Computed properties of K6Au2IBr3 (C2)

This crystal was built from Cs3AuI2 (Immm; itself a constructed crystal) by replacing 75% of the I by Br in an ordered pattern, then replacing Cs by K.

How was it computed?
Our DFT code relaxed the cell in r2SCAN, with our DFT code's soft PAW datasets, plane waves to 500 eV, Gaussian smearing of 0.02 eV. A copy was also relaxed with PBEsol (our DFT code) and the machine-learned potential PET-MAD-S 1.6+D3(BJ).

Computing times, on virtual CPUs of a shared Intel Xeon server
Method | k-points | One run
r2SCAN (our DFT code) | 3×3×3 | 2.4 min on 2 CPUs
PBEsol (our DFT code) | 3×3×3 | 1.9 min on 1 CPU
r2SCAN+D4 (our DFT code) | 3×3×3 | 86 s on 1 CPU
DD-r2SCANH (VASP) | 2×2×2 | not given
HSE06 (our DFT code) | 2×2×2 | 2 min on 1 CPU
PET-MAD-S 1.6+D3(BJ) | n/a | under 1 s on 1 CPU
One run is the wall time to compute the 12-atom cell from scratch, at fixed geometry with those k-points, plus any analysis of its bands, orbitals and charges, which differs between methods. One run of DD-r2SCANH (VASP) leaves out the run for its permittivity. Semilocal runs correct the energies, forces and stresses of HSE06 (our DFT code) for a coarse k-mesh, and a single run's time leaves them out.

Spin-orbit coupling is left out of the properties listed below, though the crystal holds I. The formation energy's elemental references include the Br2 molecule and the I2 molecule.

Where are the atoms?
data_K6Au2IBr3
_symmetry_space_group_name_H-M 'C2'
_symmetry_Int_Tables_number 5
_cell_length_a 8.226
_cell_length_b 14.285
_cell_length_c 8.218
_cell_angle_alpha 90
_cell_angle_beta 109.62
_cell_angle_gamma 90
loop_
_atom_site_label
_atom_site_fract_x
_atom_site_fract_y
_atom_site_fract_z
Br1 0 0.9158 0.5
I1 0 0.4153 0
Br2 0 0.5809 0.5
Br3 0 0.0843 0
K1 0.2582 0.2438 0.2562
K2 0.2415 0.0861 0.7437
K3 0.2398 0.9203 0.2553
Au1 0 0.2536 0.5
Au2 0 0.7498 0

What does the calculation predict?
Method | Band gap (eV) | Formation energy (eV/atom) | Volume per atom (Å³) | Mean static permittivity
r2SCAN | 3.70 | −1.414 | 37.90 | 5.4
PBEsol | 3.34 | −1.199 | 36.87 | 5.9
PET-MAD-S 1.6+D3(BJ) | n/a | −1.448 | 36.45 | n/a

In r2SCAN the gap is indirect; the valence edge is mainly Au s. The hybrid DD-r2SCANH in the program VASP disagrees on the band gap, giving 5.19 eV.

What is known of its stability?
At 0 K, r2SCAN finds no imaginary vibration at the zone centre.